Relaxed surfaces of CuRh2Te4 (Fd-3m)

Miller indices refer to the conventional cell with roughly a = 11.0 Å. A slab's termination, or an adsorbate's site, needn't be the most stable one. Unless it was free, the lattice is the bulk crystal's, which may come from another functional.

A (311) slab (8 Cu, 16 Rh and 32 Te atoms), relaxed in r2SCAN+rVV10 with the first 22 atoms held:
56
Lattice="7.7582 0 0 -3.8791 12.8655 0 0 0 27.5724" pbc="T T F"
Rh 1.94 2.924 11.398
Rh 0 9.357 11.398
Rh 3.879 9.357 11.398
Cu 5.819 0.585 11.811
Te -1.94 11.024 12.07
Te 0.145 4.635 12.318
Te 3.734 4.635 12.318
Te 1.94 10.936 12.256
Rh 1.94 6.433 13.052
Te 1.94 1.929 13.848
Te 0.145 8.231 13.786
Te 3.734 8.231 13.786
Te 5.819 1.842 14.033
Cu -1.94 12.281 14.292
Rh 0 3.509 14.706
Rh 3.879 3.509 14.706
Rh 1.94 9.942 14.706
Cu -1.94 7.602 15.119
Te 1.94 5.176 15.378
Te 5.819 5.088 15.564
Te 0.145 11.652 15.626
Te 3.734 11.652 15.626
Te 5.796 0.898 7.203
Te 4.729 6.572 7.335
Te 1.88 0.784 7.446
Rh 3.855 2.336 8.246
Rh -0.071 2.406 8.184
Cu 1.974 11.489 8.164
Rh -1.899 8.618 8.324
Te 5.72 4.085 8.786
Cu 2.717 6.336 8.769
Te 1.912 3.957 8.899
Te 4.105 10.427 8.978
Te -0.176 10.495 8.962
Rh -1.949 12.333 9.791
Te 0.123 1.247 10.448
Te 3.723 1.219 10.507
Te -1.927 7.748 10.67
Te 1.956 7.698 10.712
Cu 5.816 5.219 11.036
Rh 5.82 0.569 16.346
Te -0.194 2.414 17.138
Te 4.102 2.448 17.164
Te 1.889 8.918 17.179
Te -2.017 8.794 17.297
Cu 2.063 6.415 17.537
Cu 1.959 1.396 17.94
Rh 3.842 10.518 17.886
Rh 5.869 4.34 18.004
Rh -0.103 10.443 17.983
Te 1.891 12.098 18.674
Te 0.223 5.481 18.984
Te -2.056 12.008 18.972
Te 3.973 5.775 19.051
Rh -1.639 7.139 19.191
Te -0.539 9.119 20.24

A (111) slab (4 Cu, 8 Rh and 16 Te atoms), relaxed in r2SCAN+rVV10 with the first 11 atoms held:
28
Lattice="7.7582 0 0 -3.8791 6.7188 0 0 0 26.2173" pbc="T T F"
Te 1.94 3.359 11.743
Te 4.024 0.084 11.862
Te 7.613 0.084 11.862
Te 5.819 3.192 11.862
Cu -1.94 5.599 12.713
Rh 5.819 1.12 13.505
Cu 1.94 3.359 14.296
Te -0.145 2.156 15.147
Te 4.024 2.156 15.147
Te 1.94 5.766 15.147
Te -1.94 5.599 15.266
Rh 1.94 3.359 7.318
Cu -1.94 5.599 8.292
Te 1.94 1.313 8.798
Te 0.167 4.383 8.798
Te 3.712 4.383 8.798
Te 5.819 1.12 8.915
Rh -0.004 2.237 10.364
Rh 3.883 2.237 10.364
Rh 1.94 5.604 10.364
Rh -1.94 3.379 16.629
Rh -3.862 6.709 16.629
Rh -0.017 6.709 16.629
Cu 1.94 3.359 17.742
Te 5.819 1.12 18.079
Te 1.94 0.917 18.232
Te -0.175 4.58 18.232
Te 4.055 4.58 18.232

A (100) slab (8 Cu, 16 Rh and 32 Te atoms), relaxed in r2SCAN+rVV10 with the first 26 atoms held:
56
Lattice="7.7582 0 0 0 15.5164 0 0 0 25.3118" pbc="T T F"
Te 3.879 0.145 11.182
Te 3.879 3.734 11.182
Te 3.879 7.903 11.182
Te 3.879 11.492 11.182
Rh 1.94 1.94 11.284
Rh 5.819 1.94 11.284
Rh 1.94 9.698 11.284
Rh 5.819 9.698 11.284
Te 0 0.145 11.387
Te 0 3.734 11.387
Te 0 7.903 11.387
Te 0 11.492 11.387
Cu 3.879 5.819 12.656
Cu 3.879 13.577 12.656
Te 1.795 1.94 13.925
Te 5.964 1.94 13.925
Te 1.795 9.698 13.925
Te 5.964 9.698 13.925
Rh 0 0 14.027
Rh 0 3.879 14.027
Rh 0 7.758 14.027
Rh 0 11.637 14.027
Te 1.795 5.819 14.13
Te 5.964 5.819 14.13
Te 1.795 13.577 14.13
Te 5.964 13.577 14.13
Cu 0 1.94 7.682
Te 2.079 5.852 8.406
Te 5.679 5.852 8.406
Te 2.079 13.543 8.406
Te 5.679 13.543 8.406
Te 2.209 1.94 8.586
Te 5.549 1.94 8.586
Te 2.081 9.698 8.584
Te 5.677 9.698 8.584
Rh 3.879 3.991 8.686
Rh 3.879 7.755 8.713
Rh 3.879 11.641 8.713
Rh 3.879 15.404 8.686
Cu 0 5.825 9.899
Cu 0 13.571 9.899
Cu 3.879 1.94 15.439
Cu 3.879 9.698 15.373
Rh 2.009 5.899 16.612
Rh 5.75 5.899 16.612
Rh 2.009 13.496 16.612
Rh 5.75 13.496 16.612
Te 0 4.209 16.738
Te 0 7.67 16.72
Te 0 11.726 16.72
Te 0 15.186 16.738
Te 3.879 4.062 16.909
Te 3.879 7.674 16.898
Te 3.879 11.722 16.898
Te 3.879 15.334 16.909
Cu 0 1.94 17.493

A (110) slab (6 Cu, 12 Rh and 24 Te atoms), relaxed in r2SCAN+rVV10 with the first 14 atoms held:
42
Lattice="7.7582 0 0 0 10.9718 0 0 0 24.1827" pbc="T T F"
Te 5.819 0.102 11.049
Te 1.94 10.869 11.049
Rh 5.819 2.743 11.194
Rh 1.94 8.229 11.194
Te 5.819 5.383 11.339
Te 1.94 5.588 11.339
Cu 1.94 1.371 13.134
Te 4.024 2.845 13.134
Te 7.613 2.845 13.134
Rh 0 5.486 13.134
Rh 3.879 5.486 13.134
Te 0.145 8.126 13.134
Te 3.734 8.126 13.134
Cu 5.819 9.6 13.134
Te 6.319 5.353 7.135
Te 1.439 5.619 7.135
Te 5.794 0.22 7.399
Te 1.965 10.752 7.399
Rh 5.966 2.818 7.543
Rh 1.792 8.154 7.543
Te 4.053 2.658 9.22
Cu 1.964 4.206 9.184
Cu 5.794 6.766 9.184
Te 3.705 8.314 9.22
Rh 0 0 9.271
Rh 3.879 0 9.294
Te 7.694 2.614 9.348
Te 0.064 8.357 9.348
Te 5.82 5.324 14.926
Te 1.939 5.648 14.926
Rh 5.818 2.668 15.126
Rh 1.94 8.303 15.126
Te 5.816 0.066 15.174
Te 1.942 10.906 15.174
Cu 1.941 3.655 16.393
Cu 5.817 7.317 16.393
Rh 0 0 16.738
Rh 3.879 0 16.744
Te 4.029 2.552 17.133
Te 7.611 2.551 17.131
Te 0.148 8.421 17.131
Te 3.729 8.419 17.133

A (111) slab (8 Cu, 16 Rh and 32 Te atoms), relaxed in r2SCAN+rVV10:
56
Lattice="7.7582 0 0 0 13.4376 0 0 0 27.0091" pbc="T T F"
Rh 5.819 3.324 7.364
Cu 1.94 5.585 8.481
Te 0.217 11.084 8.734
Te 3.662 11.084 8.734
Te 1.94 8.018 8.763
Cu 5.819 12.249 8.786
Te 5.819 1.297 8.868
Te 4.063 4.354 8.855
Te 7.574 4.354 8.855
Te 5.819 7.846 8.924
Te 1.94 1.104 8.971
Rh 3.88 2.223 10.431
Rh 7.757 2.223 10.431
Rh 5.819 5.612 10.397
Rh 0.026 8.974 10.352
Rh 3.853 8.974 10.352
Rh 1.94 12.275 10.393
Te 5.819 3.366 11.819
Te 4.008 6.825 11.845
Te 7.629 6.825 11.845
Te 5.819 9.927 11.808
Te 1.94 10.064 11.786
Te 0.148 0.046 11.874
Te 3.731 0.046 11.874
Te 1.94 3.188 11.895
Cu 1.94 5.602 12.664
Cu 5.819 12.308 12.701
Rh 1.94 1.096 13.531
Rh 5.819 7.862 13.479
Cu 5.819 3.356 14.345
Cu 1.94 10.088 14.309
Te 5.819 5.771 15.114
Te 4.028 8.913 15.136
Te 7.61 8.913 15.136
Te 0.129 2.134 15.164
Te 3.75 2.134 15.164
Te 1.94 5.592 15.19
Te 5.819 12.332 15.223
Te 1.94 12.469 15.201
Rh 1.94 3.346 16.612
Rh 0.001 6.736 16.578
Rh 3.878 6.736 16.578
Rh 5.819 10.121 16.616
Rh 3.905 13.422 16.657
Rh 7.732 13.422 16.657
Te 5.819 7.854 18.038
Te 1.94 1.112 18.085
Te 1.94 7.662 18.141
Te 5.819 0.941 18.246
Te 0.184 4.604 18.154
Te 3.695 4.604 18.154
Cu 1.94 10.147 18.223
Te 4.096 11.312 18.275
Te 7.541 11.312 18.275
Cu 5.819 3.374 18.528
Rh 1.94 5.635 19.645

A (311) slab (16 Cu, 32 Rh and 64 Te atoms), relaxed in r2SCAN+rVV10:
112
Lattice="13.4376 0 0 4.4792 14.8558 0 0 0 27.5724" pbc="T T F"
Rh 7.659 7.822 7.597
Te 1.25 1.652 7.776
Te 8.903 5.648 7.976
Te 9.901 8.945 7.965
Te 3.724 9.003 7.951
Te 11.05 13.074 8.142
Te 7.577 1.569 8.151
Te 2.475 5.152 8.191
Te 4.815 12.906 8.168
Cu 12.582 2.279 8.878
Rh 11.043 6.803 8.925
Cu 14.961 9.678 8.913
Rh 6.854 14.491 8.936
Rh 3.299 2.705 8.952
Rh 4.469 6.7 9
Rh 5.624 10.514 8.983
Rh 13.184 14.258 8.981
Te 4.875 0.556 9.312
Cu 7.849 3.77 9.314
Cu 10.062 11.09 9.301
Te 5.352 4.301 9.643
Te 7.686 12.026 9.62
Te 11.039 0.511 9.681
Te 12.305 4.601 9.702
Te 13.36 7.906 9.672
Te 6.511 8.166 9.732
Te 14.571 12.043 9.65
Rh 14.622 5.682 10.496
Rh 16.863 13.188 10.459
Te 2.329 3.434 11.214
Te 4.538 10.96 11.234
Te 5.63 14.412 11.192
Te 3.333 6.938 11.257
Te 10.236 7.044 11.323
Te 12.477 14.471 11.398
Te 9.053 3.358 11.492
Te 11.315 10.761 11.466
Cu 5.579 0.351 11.751
Cu 7.856 7.753 11.843
Rh 10.072 0.999 12.132
Rh 4.419 4.729 12.135
Rh 11.207 4.746 12.133
Rh 12.336 8.408 12.109
Rh 6.676 12.184 12.109
Rh 13.466 12.172 12.108
Cu 3.368 9.124 12.546
Cu 1.105 1.683 12.593
Te 13.389 6.082 12.793
Te 15.636 13.53 12.762
Te 12.145 2.418 12.992
Te 14.399 9.839 12.966
Te 8.862 13.386 13.049
Te 5.571 2.518 13.077
Te 6.608 5.93 13.091
Te 7.841 9.975 13.063
Rh 7.824 3.699 13.801
Rh 10.093 11.157 13.772
Te 9.055 1.47 14.523
Te 10.076 4.881 14.509
Te 11.309 8.926 14.482
Te 12.346 12.338 14.496
Te 3.518 5.017 14.606
Te 5.772 12.438 14.581
Te 2.28 1.326 14.811
Te 4.527 8.774 14.779
Cu 14.549 5.732 15.027
Cu 16.812 13.173 14.98
Rh 6.71 10.11 15.44
Rh 13.497 10.127 15.438
Rh 7.845 13.857 15.44
Rh 4.451 2.683 15.464
Rh 11.241 2.671 15.464
Rh 5.581 6.447 15.464
Cu 10.061 7.103 15.73
Cu 12.338 14.504 15.822
Te 6.602 4.095 16.107
Te 8.864 11.498 16.081
Te 5.44 0.385 16.175
Te 7.681 7.812 16.249
Te 13.379 3.896 16.338
Te 14.583 7.918 16.316
Te 12.287 0.444 16.38
Te 15.588 11.422 16.358
Rh 1.054 1.668 17.114
Rh 3.295 9.174 17.077
Te 11.405 6.69 17.84
Te 3.346 2.813 17.922
Te 4.557 6.95 17.9
Te 5.611 10.255 17.871
Te 12.565 10.555 17.929
Te 6.878 14.345 17.892
Te 10.231 2.83 17.953
Cu 7.855 3.766 18.271
Cu 10.068 11.086 18.259
Te 13.042 14.299 18.26
Rh 11.063 0.365 18.636
Rh 4.733 0.598 18.592
Rh 12.293 4.342 18.59
Rh 6.874 8.053 18.648
Rh 13.448 8.156 18.572
Rh 14.618 12.151 18.62
Cu 2.956 5.177 18.659
Cu 5.335 12.576 18.695
Te 6.867 1.782 19.43
Te 13.102 1.95 19.404
Te 15.442 9.704 19.381
Te 10.34 13.287 19.421
Te 8.016 5.91 19.607
Te 14.193 5.853 19.621
Te 9.013 9.208 19.597
Te 16.667 13.204 19.796
Rh 10.258 7.034 19.975

A (210) slab (10 Cu, 20 Rh and 40 Te atoms), relaxed in r2SCAN+rVV10 with the first 28 atoms held:
70
Lattice="10.9718 0 0 -5.4859 12.2668 0 0 0 26.131" pbc="T T F"
Te 5.383 2.408 10.85
Te 2.64 8.724 10.942
Rh 2.743 2.453 10.988
Te -2.64 8.449 11.033
Rh 0 8.587 10.988
Te 0.102 2.499 11.125
Cu 4.114 6.747 11.601
Te 0.102 10.994 12.077
Rh 0 4.907 12.214
Te 8.331 5.044 12.168
Rh 2.743 11.04 12.214
Te 2.64 4.769 12.26
Te 5.383 11.086 12.352
Cu 6.857 3.067 12.828
Te -0.102 7.314 13.303
Rh 0 1.227 13.441
Te 2.64 1.364 13.395
Rh -2.743 7.36 13.441
Te 8.331 1.089 13.487
Te 5.588 7.406 13.578
Cu -1.371 11.653 14.054
Te 0.102 3.634 14.53
Te 2.845 9.951 14.622
Rh 2.743 3.68 14.668
Te -2.845 9.676 14.713
Rh 5.486 9.813 14.668
Te 5.383 3.726 14.805
Cu 1.371 7.973 15.281
Te 2.837 7.514 7.136
Te 0.118 0.856 7.262
Te 5.272 1.274 7.39
Te 7.678 7.258 7.372
Rh 2.651 1.201 7.514
Rh 5.277 7.891 7.816
Cu 1.672 5.709 8.335
Te 8.067 3.778 8.376
Te 5.453 10.32 8.442
Te 2.856 3.515 8.545
Rh 5.482 3.619 8.643
Rh 2.932 9.68 8.585
Te 0.253 9.855 8.639
Cu 9.621 1.857 9.108
Te 5.51 6.076 9.603
Rh 8.132 6.084 9.714
Te 2.633 12.078 9.748
Rh 5.488 0.008 9.785
Te 2.89 0.136 9.777
Te -0.191 6.182 9.896
Cu -4.062 10.46 10.479
Te 10.849 0.008 15.778
Te 2.882 6.005 15.882
Rh 5.479 6.115 15.866
Te 8.136 6.311 15.906
Rh 8.168 0.072 15.973
Te 5.533 0.076 16.054
Cu -1.339 4.278 16.546
Rh 5.488 2.524 17.013
Cu 4.037 10.256 16.972
Te 2.87 2.634 17.119
Te 5.795 8.462 17.142
Rh -2.53 8.724 17.076
Te 8.068 2.375 17.284
Te -0.028 8.05 17.332
Cu 1.737 0.422 17.352
Rh -0.149 10.513 17.821
Rh 2.656 4.945 18.152
Te 5.272 4.859 18.28
Te 0.115 5.25 18.414
Te 2.243 11.212 18.445
Te -2.568 10.896 18.537

A (311) slab (8 Cu, 16 Rh and 32 Te atoms), relaxed in r2SCAN+rVV10 with the first 23 atoms held:
56
Lattice="7.7582 0 0 -3.8791 12.8655 0 0 0 26.8381" pbc="T T F"
Cu -1.94 12.281 10.984
Rh 0 3.509 11.398
Rh 3.879 3.509 11.398
Rh 1.94 9.942 11.398
Cu -1.94 7.602 11.811
Te 1.94 5.176 12.07
Te 5.819 5.088 12.256
Te 0.145 11.652 12.318
Te 3.734 11.652 12.318
Rh 5.819 0.585 13.052
Te -0.145 2.383 13.786
Te 4.024 2.383 13.786
Te 1.94 8.947 13.848
Te -1.94 8.859 14.033
Cu 1.94 6.433 14.292
Rh 5.819 4.094 14.706
Rh 0 10.526 14.706
Rh 3.879 10.526 14.706
Cu 1.94 1.754 15.119
Te 1.94 12.193 15.378
Te -0.145 5.804 15.626
Te 4.024 5.804 15.626
Te -1.94 12.106 15.564
Te -1.94 7.83 7.158
Te 0.217 0.891 7.426
Te 3.662 0.891 7.426
Te 1.94 7.897 7.497
Rh 1.94 2.638 8.238
Cu 5.819 5.593 8.196
Rh -0.126 9.389 8.201
Rh 4.005 9.389 8.201
Cu 5.819 0.59 8.605
Te -1.94 11.429 8.588
Te 0.216 4.586 8.948
Te 3.663 4.586 8.948
Te 1.94 10.92 8.9
Rh 1.94 6.477 9.76
Te 0.131 8.258 10.472
Te 3.748 8.258 10.472
Te 1.94 1.928 10.663
Te 5.819 1.86 10.765
Rh -1.94 7.555 16.322
Te -0.188 9.404 17.134
Te 4.067 9.404 17.134
Te 1.94 3.078 17.223
Te 5.819 3.095 17.217
Cu 5.819 0.573 17.599
Rh 0.027 4.693 17.905
Rh 3.853 4.693 17.905
Rh -1.94 11.23 17.941
Cu 1.94 8.398 17.961
Te 5.819 6.273 18.7
Te 0.192 0.031 18.93
Te 3.687 0.031 18.93
Te 1.94 6.139 18.969
Rh 1.94 1.821 19.328

A (310) slab (12 Cu, 24 Rh and 48 Te atoms), relaxed in r2SCAN+rVV10 with the first 32 atoms held:
84
Lattice="10.9718 0 0 0 17.3479 0 0 0 24.0758" pbc="T T F"
Te 2.845 3.34 9.967
Te 2.64 12.014 9.967
Te 5.588 6.007 10.64
Te 10.869 14.681 10.64
Cu 9.6 1.735 10.769
Rh 8.229 6.072 10.769
Cu 6.857 10.409 10.769
Rh 8.229 14.746 10.769
Te 10.869 6.137 10.899
Te 5.588 14.811 10.899
Rh 5.486 0 11.637
Te 2.845 0.13 11.572
Rh 0 8.674 11.637
Te 2.64 8.804 11.572
Te 8.331 8.544 11.701
Te 8.126 17.218 11.701
Te 5.383 2.537 12.374
Te 0.102 11.211 12.374
Rh 2.743 2.602 12.504
Cu 4.114 6.939 12.504
Rh 2.743 11.276 12.504
Cu 1.371 15.613 12.504
Te 0.102 2.667 12.634
Te 5.383 11.341 12.634
Te 8.331 5.334 13.307
Te 8.126 14.008 13.307
Te 2.64 5.075 13.436
Rh 0 5.204 13.371
Te 2.845 13.749 13.436
Rh 5.486 13.878 13.371
Te 10.869 7.742 14.109
Te 5.588 16.416 14.109
Te 10.824 4.669 7.078
Te 5.634 13.343 7.078
Te 5.688 4.441 7.353
Te 10.769 13.115 7.353
Rh 8.312 4.363 7.52
Rh 8.146 13.037 7.52
Cu 10.823 7.065 8.028
Cu 5.635 15.739 8.028
Te 2.941 7.142 8.081
Te 2.544 15.816 8.081
Te 8.196 6.798 8.206
Te 8.261 15.472 8.206
Rh 5.538 6.924 8.332
Rh 10.919 15.598 8.332
Te 0.05 0.828 8.858
Te 5.436 9.501 8.858
Cu 1.432 5.295 9.029
Cu 4.054 13.969 9.029
Te 5.297 0.808 9.079
Te 0.189 9.482 9.079
Rh 2.65 0.829 9.179
Rh 2.836 9.503 9.179
Rh 5.521 3.521 9.904
Te 8.15 3.604 9.898
Rh 10.937 12.195 9.904
Te 8.308 12.278 9.898
Cu 6.975 3.347 14.141
Cu 9.482 12.021 14.141
Rh 8.157 7.822 14.274
Rh 8.301 16.496 14.274
Te 5.536 7.898 14.364
Te 10.922 16.572 14.364
Rh 0.072 1.798 15.015
Rh 5.414 10.472 15.015
Te 2.689 1.971 15.124
Te 2.796 10.645 15.124
Te 8.474 1.62 15.26
Te 7.983 10.293 15.26
Cu 1.72 8.452 15.61
Cu 3.766 17.126 15.61
Te 0.281 4.281 15.895
Rh 2.993 4.521 15.888
Te 5.205 12.955 15.895
Rh 2.493 13.194 15.888
Te 5.523 3.945 16.107
Te 10.935 12.619 16.107
Rh 5.311 6.415 16.434
Rh 0.175 15.089 16.434
Te 7.693 7.081 16.766
Te 8.764 15.755 16.766
Te 2.845 6.838 17.064
Te 2.641 15.512 17.064

A (511) slab (10 Cu, 20 Rh and 40 Te atoms), relaxed in r2SCAN+rVV10 with the first 26 atoms held:
70
Lattice="7.7582 0 0 -3.8791 20.1564 0 0 0 24.4289" pbc="T T F"
Rh 0 3.733 10.337
Rh 3.879 3.733 10.337
Rh 1.94 13.811 10.337
Cu -1.94 19.783 10.601
Te 1.94 5.487 10.727
Te 0.145 15.705 10.767
Te 3.734 15.705 10.767
Te 5.819 5.432 10.924
Rh 1.94 17.544 11.393
Te 1.94 9.499 11.862
Te 0.145 19.382 12.02
Te 3.734 19.382 12.02
Te 5.819 9.443 12.059
Cu -1.94 15.304 12.185
Rh 5.819 1.12 12.449
Rh 0 11.198 12.449
Rh 3.879 11.198 12.449
Cu 1.94 7.092 12.713
Te 1.94 12.953 12.839
Te -0.145 3.014 12.878
Te 4.024 3.014 12.878
Te -1.94 12.897 13.036
Rh 5.819 4.852 13.505
Te 1.94 16.964 13.973
Te -0.145 6.691 14.131
Te 4.024 6.691 14.131
Rh 1.94 2.618 7.328
Te -1.94 14.747 7.56
Te 0.195 4.382 7.744
Te 3.684 4.382 7.744
Te 1.94 14.679 7.774
Rh 1.94 6.285 8.356
Rh -0.06 16.368 8.364
Rh 3.939 16.368 8.364
Cu 5.819 0.223 8.461
Te 0.158 8.189 8.63
Te 3.721 8.189 8.63
Te -1.94 18.2 8.562
Te 1.94 17.995 8.709
Cu -1.94 12.73 8.948
Rh 1.94 9.937 9.388
Te 1.94 2.034 9.767
Te 0.185 11.876 9.886
Te 3.694 11.876 9.886
Te 5.819 2.049 10.01
Cu 5.819 7.845 10.059
Te -1.94 16.868 14.054
Cu 1.94 2.633 14.285
Rh 5.819 8.572 14.57
Rh -0.087 18.585 14.571
Rh 3.966 18.585 14.571
Cu 1.94 14.551 14.747
Te 5.819 0.104 14.928
Te -0.224 10.573 15.033
Te 4.104 10.573 15.033
Te 1.94 0.258 15.228
Rh -1.94 12.633 15.565
Cu 1.94 9.772 15.992
Te 5.819 4.402 16.19
Te 1.94 4.233 16.29
Rh -1.94 15.529 16.256
Cu 5.819 2.011 16.378
Te 0.098 14.005 16.37
Te 3.781 14.005 16.37
Rh 0.057 6.045 16.534
Rh 3.822 6.045 16.534
Te -3.367 17.629 17.015
Te -0.512 17.629 17.015
Te 5.819 7.73 17.142
Te 1.94 7.689 17.3

A (211) slab (10 Cu, 20 Rh and 40 Te atoms), relaxed in r2SCAN+rVV10 with the first 22 atoms held:
70
Lattice="7.7582 0 0 0 19.0036 0 0 0 25.538" pbc="T T F"
Te 1.94 17.361 11.482
Cu 5.819 0.792 11.649
Rh 1.94 3.167 11.649
Cu 5.819 5.543 11.649
Te 5.819 8.096 11.649
Rh 5.819 12.669 11.649
Te 5.819 17.242 11.649
Te 1.94 7.977 11.817
Te 4.024 14.312 12.685
Te 7.613 14.312 12.685
Rh 0 9.502 12.769
Rh 3.879 9.502 12.769
Te 0.145 4.692 12.853
Te 3.734 4.692 12.853
Te 5.819 11.026 13.721
Te 1.94 1.761 13.889
Rh 1.94 6.335 13.889
Te 1.94 10.908 13.889
Cu 1.94 13.461 13.889
Rh 5.819 15.836 13.889
Cu 1.94 18.212 13.889
Te 5.819 1.643 14.056
Te 5.819 1.891 7.086
Rh 1.94 15.925 7.341
Te 1.94 1.873 7.463
Cu 5.819 18.495 7.639
Te 4.09 7.633 8.325
Te 7.548 7.633 8.325
Rh 4.007 3.212 8.413
Rh 7.63 3.212 8.413
Te 0.173 17.398 8.391
Te 3.706 17.398 8.391
Te 5.819 5.159 9.116
Te 1.94 4.59 9.372
Rh 5.819 9.225 9.407
Te 1.94 14.45 9.387
Rh 1.94 0.091 9.457
Cu 1.94 7.143 9.459
Te 5.819 14.316 9.563
Cu 1.94 11.978 9.803
Te 0.112 1.696 10.455
Te 3.767 1.696 10.455
Te 4.092 10.971 10.533
Te 7.545 10.971 10.533
Rh 0 15.85 10.553
Rh 3.879 15.85 10.553
Rh 3.891 3.152 14.997
Rh 7.746 3.152 14.997
Te 0.191 8.007 14.963
Te 3.688 8.007 14.963
Te 4.024 17.372 15.076
Te 7.613 17.372 15.076
Cu 5.819 6.874 15.502
Te 1.94 4.68 15.983
Rh 1.94 9.655 16.091
Cu 5.819 11.859 16.126
Rh 5.819 18.982 16.062
Te 5.819 4.533 16.237
Te 1.94 14.395 16.18
Te 5.819 14.404 16.171
Rh 0.021 15.858 17.113
Rh 3.858 15.858 17.113
Te 4.033 1.636 17.181
Te 7.604 1.636 17.181
Cu 1.94 0.31 17.398
Te 0.193 11.119 17.354
Te 3.687 11.119 17.354
Rh 1.94 12.818 18.053
Te 5.819 17.285 18.171
Te 1.94 17.063 18.438

A (531) slab (12 Cu, 24 Rh and 48 Te atoms), relaxed in r2SCAN+rVV10 with the first 35 atoms held:
84
Lattice="13.4376 0 0 -2.2396 13.2497 0 0 0 26.0523" pbc="T T F"
Rh 6.719 0 10.879
Rh -1.12 6.625 10.879
Rh 5.599 6.625 10.879
Te 4.479 4.249 11.187
Te 11.365 4.192 11.291
Te 10.162 10.633 11.325
Te 3.443 10.888 11.464
Cu 8.958 12.871 11.575
Rh 8.958 8.328 11.806
Cu 8.958 3.786 12.038
Te 1.036 5.769 12.149
Te 7.755 6.023 12.287
Te 6.551 12.464 12.322
Te 0 12.408 12.426
Rh 0 3.407 12.734
Rh -1.12 10.032 12.734
Rh 5.599 10.032 12.734
Te 11.198 7.656 13.041
Te 4.647 7.6 13.145
Te 5.683 0.791 13.18
Te 12.401 1.045 13.319
Cu 4.479 3.028 13.429
Rh 2.24 11.735 13.661
Cu 2.24 7.193 13.893
Te 7.755 9.176 14.003
Te 1.036 9.43 14.142
Te 2.072 2.622 14.177
Te 8.958 2.565 14.281
Rh 1.12 0.189 14.588
Rh 7.839 0.189 14.588
Rh 6.719 6.814 14.588
Te 4.479 11.063 14.896
Te 12.401 4.198 15.035
Te 11.365 11.007 15
Te 5.683 4.452 15.173
Te 10.194 3.866 7.381
Rh 10.186 13.136 7.393
Te 9.3 10.759 7.495
Te -1.117 12.174 8.342
Rh 9.353 1.657 8.449
Cu 8.958 5.694 8.465
Te 5.691 12.741 8.513
Te 6.501 5.529 8.579
Te -0.012 5.463 8.721
Cu 7.221 10.797 8.861
Rh 12.096 3.17 9.06
Rh 11.193 9.952 9.085
Rh 5.652 3.173 9.272
Te 11.404 0.736 9.432
Te 4.608 0.817 9.383
Te 3.433 7.094 9.385
Te 10.196 7.54 9.575
Rh 2.196 4.898 10.06
Cu 2.214 0.335 10.182
Te 7.78 2.357 10.313
Te 0.959 2.589 10.335
Cu 2.283 9.078 10.256
Te -0.185 9.046 10.439
Te 6.721 9.013 10.549
Cu 11.24 6.47 15.275
Rh 11.178 1.861 15.498
Cu 8.972 10.509 15.792
Te 8.816 5.964 15.932
Te 0.985 12.461 15.92
Te 7.775 12.775 15.968
Te 2.28 6.176 16.198
Rh 1.177 3.669 16.345
Rh 7.825 3.592 16.395
Rh 0.015 9.994 16.388
Te 0.044 1.346 16.737
Te 6.878 1.165 16.834
Te 5.798 7.644 16.952
Cu 4.387 1.089 17.113
Cu 4.372 9.857 17.148
Rh 4.544 5.364 17.229
Te 11.991 7.971 17.173
Te 2.069 8.879 17.582
Te 9.937 2.585 17.797
Te 3.251 3.16 17.85
Te 9.451 9.141 17.877
Rh 8.826 0.191 18.089
Rh 8.004 6.993 18.062
Te 6.737 4.76 18.615
Te 5.575 11.255 18.841
